Relaxed structures from a DFT study of MoHCl3 adsorbed on Mo(110)

They can include metastable forms and reference structures, such as a clean host or a free molecule. Learned potentials proposed many of the starting structures, and made any amorphous part.

A slab (Cl3HMo65), relaxed in rev-vdW-DF2 with the first 32 atoms held:
69
Lattice="10.9074 0 0 -3.6358 10.2836 0 0 0 22.5" pbc="T T F"
Mo 0 0 6
Mo 2.727 0 6
Mo 5.454 0 6
Mo 8.181 0 6
Mo -0.909 2.571 6
Mo 1.818 2.571 6
Mo 4.545 2.571 6
Mo 7.272 2.571 6
Mo -1.818 5.142 6
Mo 0.909 5.142 6
Mo 3.636 5.142 6
Mo 6.363 5.142 6
Mo -2.727 7.713 6
Mo 0 7.713 6
Mo 2.727 7.713 6
Mo 5.454 7.713 6
Mo 0.909 1.285 8.226
Mo 3.636 1.285 8.226
Mo 6.363 1.285 8.226
Mo 9.089 1.285 8.226
Mo 0 3.856 8.226
Mo 2.727 3.856 8.226
Mo 5.454 3.856 8.226
Mo 8.181 3.856 8.226
Mo -0.909 6.427 8.226
Mo 1.818 6.427 8.226
Mo 4.545 6.427 8.226
Mo 7.272 6.427 8.226
Mo -1.818 8.998 8.226
Mo 0.909 8.998 8.226
Mo 3.636 8.998 8.226
Mo 6.363 8.998 8.226
Mo 9.065 5.121 10.439
Mo 2.747 0.019 10.459
Mo 5.469 0.013 10.454
Mo 10.896 0.011 10.457
Mo -0.906 2.562 10.461
Mo 1.823 2.574 10.476
Mo 4.556 2.582 10.456
Mo 7.274 2.563 10.471
Mo 0.891 5.145 10.472
Mo 3.628 5.148 10.46
Mo 6.352 5.127 10.451
Mo 0.001 7.728 10.461
Mo 2.72 7.717 10.478
Mo 5.466 7.706 10.47
Mo 8.181 7.687 10.465
Mo 4.558 10.275 10.47
Mo 3.689 1.252 12.637
Mo 6.343 1.288 12.597
Mo 9.113 1.263 12.616
Mo 0.02 3.814 12.622
Mo 2.712 3.906 12.604
Mo 5.462 3.855 12.598
Mo 8.177 3.857 12.577
Mo 4.552 6.415 12.595
Mo 3.68 8.989 12.588
Mo -1.828 9.069 12.556
Mo 0.851 1.35 12.656
Mo -0.925 6.369 12.668
Mo 1.906 6.406 12.66
Mo 7.269 6.403 12.655
Mo 0.877 8.998 12.69
Mo 6.327 9.018 12.665
H -0.648 6.061 14.526
Mo -0.807 7.894 14.554
Cl 2.212 0.506 14.653
Cl 7.53 7.896 14.771
Cl 1.647 7.905 14.865

A slab (Cl3HMo65), relaxed in rev-vdW-DF2 with the first 32 atoms held:
69
Lattice="10.9074 0 0 -3.6358 10.2836 0 0 0 22.5" pbc="T T F"
Mo 0 0 6
Mo 2.727 0 6
Mo 5.454 0 6
Mo 8.181 0 6
Mo -0.909 2.571 6
Mo 1.818 2.571 6
Mo 4.545 2.571 6
Mo 7.272 2.571 6
Mo -1.818 5.142 6
Mo 0.909 5.142 6
Mo 3.636 5.142 6
Mo 6.363 5.142 6
Mo -2.727 7.713 6
Mo 0 7.713 6
Mo 2.727 7.713 6
Mo 5.454 7.713 6
Mo 0.909 1.285 8.226
Mo 3.636 1.285 8.226
Mo 6.363 1.285 8.226
Mo 9.089 1.285 8.226
Mo 0 3.856 8.226
Mo 2.727 3.856 8.226
Mo 5.454 3.856 8.226
Mo 8.181 3.856 8.226
Mo -0.909 6.427 8.226
Mo 1.818 6.427 8.226
Mo 4.545 6.427 8.226
Mo 7.272 6.427 8.226
Mo -1.818 8.998 8.226
Mo 0.909 8.998 8.226
Mo 3.636 8.998 8.226
Mo 6.363 8.998 8.226
Mo 4.569 2.592 10.439
Mo 5.453 0.026 10.464
Mo 8.168 0.007 10.47
Mo -0.902 2.564 10.46
Mo 1.836 2.568 10.472
Mo 7.282 2.586 10.451
Mo 0.903 5.139 10.476
Mo 6.36 5.15 10.471
Mo 9.079 5.131 10.456
Mo 3.632 5.151 10.461
Mo -0.021 7.694 10.458
Mo 2.738 7.702 10.457
Mo 5.44 7.721 10.47
Mo 8.166 7.7 10.454
Mo -3.63 10.28 10.477
Mo -0.91 10.269 10.461
Mo 9.081 1.298 12.595
Mo 0.015 3.807 12.604
Mo 2.706 3.9 12.622
Mo 5.458 3.856 12.578
Mo 8.172 3.858 12.598
Mo 4.522 6.45 12.616
Mo 7.291 6.426 12.597
Mo -0.961 6.461 12.637
Mo 0.917 8.928 12.557
Mo 6.317 9.009 12.588
Mo 0.82 1.308 12.66
Mo 3.651 1.343 12.669
Mo 6.364 1.309 12.655
Mo 1.876 6.363 12.656
Mo -1.786 9 12.689
Mo 3.671 8.979 12.666
H 3.36 1.651 14.524
Mo -0.099 10.102 14.554
Cl 0.513 7.205 14.654
Cl 2.471 10.098 14.771
Cl -2.555 10.099 14.862

A slab (Cl3HMo65), relaxed in rev-vdW-DF2 with the first 32 atoms held:
69
Lattice="10.9074 0 0 -3.6358 10.2836 0 0 0 22.5" pbc="T T F"
Mo 0 0 6
Mo 2.727 0 6
Mo 5.454 0 6
Mo 8.181 0 6
Mo -0.909 2.571 6
Mo 1.818 2.571 6
Mo 4.545 2.571 6
Mo 7.272 2.571 6
Mo -1.818 5.142 6
Mo 0.909 5.142 6
Mo 3.636 5.142 6
Mo 6.363 5.142 6
Mo -2.727 7.713 6
Mo 0 7.713 6
Mo 2.727 7.713 6
Mo 5.454 7.713 6
Mo 0.909 1.285 8.226
Mo 3.636 1.285 8.226
Mo 6.363 1.285 8.226
Mo 9.089 1.285 8.226
Mo 0 3.856 8.226
Mo 2.727 3.856 8.226
Mo 5.454 3.856 8.226
Mo 8.181 3.856 8.226
Mo -0.909 6.427 8.226
Mo 1.818 6.427 8.226
Mo 4.545 6.427 8.226
Mo 7.272 6.427 8.226
Mo -1.818 8.998 8.226
Mo 0.909 8.998 8.226
Mo 3.636 8.998 8.226
Mo 6.363 8.998 8.226
Mo 4.543 2.603 10.449
Mo 2.727 7.728 10.444
Mo -0.931 10.274 10.443
Mo 5.456 0.001 10.46
Mo 8.181 0.006 10.455
Mo 10.896 -0.001 10.458
Mo 1.826 2.549 10.481
Mo -0.903 2.558 10.473
Mo 7.26 2.581 10.48
Mo 0.907 5.145 10.467
Mo 6.371 5.143 10.455
Mo 9.089 5.136 10.459
Mo 3.644 5.155 10.456
Mo 0.008 7.71 10.458
Mo 5.458 7.719 10.469
Mo 8.18 7.706 10.466
Mo 6.421 1.25 12.581
Mo 9.101 1.283 12.612
Mo -0.067 3.929 12.619
Mo 2.728 3.864 12.622
Mo 8.184 3.868 12.608
Mo 4.554 6.431 12.561
Mo 7.277 6.424 12.605
Mo -0.969 6.461 12.612
Mo 1.777 6.459 12.635
Mo 0.941 8.932 12.612
Mo -1.818 8.988 12.568
Mo 3.637 8.995 12.613
Mo 6.347 9.001 12.588
Mo 3.692 1.22 12.655
Mo 0.883 1.285 12.727
Mo 5.463 3.863 12.741
H 4.109 0.872 14.465
Mo 3.206 2.494 14.623
Cl 1.519 4.724 14.65
Cl 1.159 1.332 15.214
Cl 5.216 3.719 15.241

A slab (Cl3HMo65), relaxed in rev-vdW-DF2 with the first 32 atoms held:
69
Lattice="10.9074 0 0 -3.6358 10.2836 0 0 0 22.5" pbc="T T F"
Mo 0 0 6
Mo 2.727 0 6
Mo 5.454 0 6
Mo 8.181 0 6
Mo -0.909 2.571 6
Mo 1.818 2.571 6
Mo 4.545 2.571 6
Mo 7.272 2.571 6
Mo -1.818 5.142 6
Mo 0.909 5.142 6
Mo 3.636 5.142 6
Mo 6.363 5.142 6
Mo -2.727 7.713 6
Mo 0 7.713 6
Mo 2.727 7.713 6
Mo 5.454 7.713 6
Mo 0.909 1.285 8.226
Mo 3.636 1.285 8.226
Mo 6.363 1.285 8.226
Mo 9.089 1.285 8.226
Mo 0 3.856 8.226
Mo 2.727 3.856 8.226
Mo 5.454 3.856 8.226
Mo 8.181 3.856 8.226
Mo -0.909 6.427 8.226
Mo 1.818 6.427 8.226
Mo 4.545 6.427 8.226
Mo 7.272 6.427 8.226
Mo -1.818 8.998 8.226
Mo 0.909 8.998 8.226
Mo 3.636 8.998 8.226
Mo 6.363 8.998 8.226
Mo 7.264 2.571 10.449
Mo 2.74 7.742 10.443
Mo 5.464 7.727 10.442
Mo 2.727 0.001 10.473
Mo 5.447 0.015 10.455
Mo 8.182 -0.001 10.477
Mo 9.993 2.538 10.452
Mo 1.794 2.562 10.47
Mo 4.538 2.582 10.468
Mo -1.806 5.125 10.469
Mo 0.903 5.122 10.452
Mo 6.354 5.148 10.469
Mo 3.628 5.155 10.484
Mo -2.721 7.709 10.451
Mo 0.015 7.722 10.471
Mo -3.631 10.268 10.458
Mo 3.666 1.271 12.587
Mo 6.343 1.292 12.615
Mo 9.072 1.283 12.559
Mo 5.528 3.797 12.642
Mo 2.73 3.924 12.643
Mo 8.136 3.853 12.602
Mo -0.974 6.416 12.624
Mo 7.291 6.43 12.591
Mo 1.826 6.485 12.638
Mo 4.553 6.456 12.639
Mo -1.824 8.987 12.602
Mo 3.666 8.99 12.559
Mo 6.386 8.993 12.605
Mo 0.953 1.293 12.683
Mo -0.022 3.817 12.69
Mo 0.863 9.011 12.691
H -0.745 5.108 14.142
Mo 1.053 5.146 14.549
Cl 4.285 4.744 14.607
Cl 0.861 2.661 14.935
Cl 1.333 7.628 14.916

A slab (Cl3HMo65), relaxed in rev-vdW-DF2 with the first 32 atoms held:
69
Lattice="10.9074 0 0 -3.6358 10.2836 0 0 0 22.5" pbc="T T F"
Mo 0 0 6
Mo 2.727 0 6
Mo 5.454 0 6
Mo 8.181 0 6
Mo -0.909 2.571 6
Mo 1.818 2.571 6
Mo 4.545 2.571 6
Mo 7.272 2.571 6
Mo -1.818 5.142 6
Mo 0.909 5.142 6
Mo 3.636 5.142 6
Mo 6.363 5.142 6
Mo -2.727 7.713 6
Mo 0 7.713 6
Mo 2.727 7.713 6
Mo 5.454 7.713 6
Mo 0.909 1.285 8.226
Mo 3.636 1.285 8.226
Mo 6.363 1.285 8.226
Mo 9.089 1.285 8.226
Mo 0 3.856 8.226
Mo 2.727 3.856 8.226
Mo 5.454 3.856 8.226
Mo 8.181 3.856 8.226
Mo -0.909 6.427 8.226
Mo 1.818 6.427 8.226
Mo 4.545 6.427 8.226
Mo 7.272 6.427 8.226
Mo -1.818 8.998 8.226
Mo 0.909 8.998 8.226
Mo 3.636 8.998 8.226
Mo 6.363 8.998 8.226
Mo 1.824 2.569 10.447
Mo 2.718 7.699 10.442
Mo 8.16 7.712 10.445
Mo 1.789 10.248 10.432
Mo -0.904 2.599 10.459
Mo 4.542 2.576 10.453
Mo 7.289 2.582 10.456
Mo 0.91 5.147 10.476
Mo 3.645 5.136 10.452
Mo 6.371 5.137 10.481
Mo -1.808 5.161 10.474
Mo -0.018 7.726 10.474
Mo 5.445 7.72 10.47
Mo -0.915 10.28 10.47
Mo 4.527 10.277 10.464
Mo 7.27 10.277 10.466
Mo 0.875 1.336 12.599
Mo 3.542 1.3 12.65
Mo 6.292 1.292 12.579
Mo 0.08 3.828 12.623
Mo 2.771 3.835 12.616
Mo -0.98 6.445 12.6
Mo 1.852 6.427 12.58
Mo 4.549 6.417 12.604
Mo 7.196 6.477 12.603
Mo 1.014 8.933 12.614
Mo 9.133 1.287 12.667
Mo 5.419 3.897 12.684
Mo -1.856 9.018 12.655
Mo 3.619 9.016 12.664
Mo 6.445 8.986 12.662
Mo 8.162 3.777 12.765
H 6.78 3.867 14.23
Mo 7.415 2.088 14.462
Cl -0.297 9.829 14.538
Cl -1.032 4.878 14.585
Cl 5.015 9.962 14.71
